Relaxed structures: Sr on Ga2AsP(001)

The contact is strained to fit the semiconductor's face, in one or more orientations, and the learned potential PET-MAD chose the terminations. DFT then relaxed each cell, with the semiconductor's middle held.

A periodic cell with two interfaces (As27Ga40P21Sr20), relaxed in r2SCAN:
108
Lattice="-7.8608 3.9307 0 -3.9304 -7.8615 0 -3.2971 0.072 36.3344" pbc="T T T"
As -7.861 -5.896 0.719
As -3.93 -5.896 0.719
As -7.861 -1.965 0.719
As -3.93 -1.965 0.719
As -7.861 1.965 0.719
Ga -5.896 -5.896 2.159
Ga -9.826 -1.965 2.159
Ga -5.896 -1.965 2.159
Ga -1.965 -1.965 2.159
Ga -5.896 1.965 2.159
P -9.826 -3.931 3.501
P -5.896 -3.931 3.501
P -9.826 0 3.501
P -5.896 0 3.501
P -1.965 0 3.501
Ga -11.791 -3.931 4.842
Ga -7.861 -3.931 4.842
Ga -3.93 -3.931 4.842
Ga -7.861 0 4.842
Ga -3.93 0 4.842
As -7.894 -5.9 6.257
As -3.927 -5.885 6.28
As -7.791 -1.965 6.262
As -3.975 -1.968 6.267
As -7.842 1.969 6.298
Ga -5.939 -5.836 7.686
Ga -9.76 -1.978 7.657
Ga -2.006 -1.955 7.66
Ga -5.876 -2.048 7.814
Ga -5.878 1.986 7.788
P -9.635 -3.871 9.028
P -2.116 0.04 9.006
P -9.761 0.052 9.005
P -5.888 -0.049 9.138
P -5.918 -4.026 9.197
Ga -11.766 -3.83 9.901
Ga -3.819 -4.571 10.193
Ga -7.901 -0.008 10.523
Ga -3.948 -0.316 10.575
Sr -6.13 -2.193 11.636
As -7.457 2.288 11.737
Sr -5.803 -6.015 11.896
Sr -9.768 -2.943 11.943
Sr -10.166 1.269 12.244
Ga -5.062 1.334 12.436
As -7.75 -4.385 13.956
As -5.752 -0.383 14.285
As -11.678 -2.308 14.555
Sr -7.015 2.514 14.911
Sr -4.878 -3.37 15.045
Sr -8.662 -1.298 15.031
Sr -2.868 0.447 15.14
As -9.882 1.437 15.291
Sr -7.88 -4.415 17.452
Sr -11.68 -2.364 17.727
As -6.723 -7.082 18.199
As -10.66 -5.163 18.186
Sr -9.662 1.806 18.199
Sr -5.713 -0.173 18.275
Sr -7.969 -1.999 20.958
Sr -7.124 -6.651 21.119
Sr -7.014 2.565 21.17
P -5.863 -0.114 21.572
Sr -5.315 -3.862 24.466
Sr -9.158 0.083 24.521
Sr -5.272 0.059 24.51
Sr -9.189 -3.856 24.693
Sr -13.085 -3.846 24.742
As -11.17 2.009 25.815
As -7.215 -5.819 25.873
As -7.218 -1.883 25.853
As -11.149 -1.836 25.863
As -7.22 2.004 25.866
Ga -9.176 -5.845 27.396
Ga -13.114 -1.858 27.397
Ga -9.187 -1.871 27.389
Ga -5.251 -1.901 27.364
Ga -9.211 2.009 27.378
P -13.121 -3.861 28.695
P -9.195 -3.857 28.706
P -5.265 -3.844 28.73
P -9.187 0.073 28.733
P -5.251 0.057 28.717
Ga -11.16 -3.861 30.051
Ga -7.236 -3.857 30.06
Ga -11.16 0.073 30.067
Ga -7.215 0.072 30.063
Ga -3.287 0.072 30.056
As -7.228 -5.824 31.493
As -11.158 -1.893 31.493
As -7.228 -1.893 31.493
As -11.158 2.037 31.493
As -7.228 2.037 31.493
Ga -9.193 -5.824 32.932
Ga -13.123 -1.893 32.932
Ga -9.193 -1.893 32.932
Ga -5.262 -1.893 32.932
Ga -9.193 2.037 32.932
P -13.123 -3.859 34.274
P -9.193 -3.859 34.274
P -5.262 -3.859 34.274
P -9.193 0.072 34.274
P -5.262 0.072 34.274
Ga -11.158 -3.859 35.615
Ga -7.228 -3.859 35.615
Ga -11.158 0.072 35.615
Ga -7.228 0.072 35.615
Ga -3.297 0.072 35.615
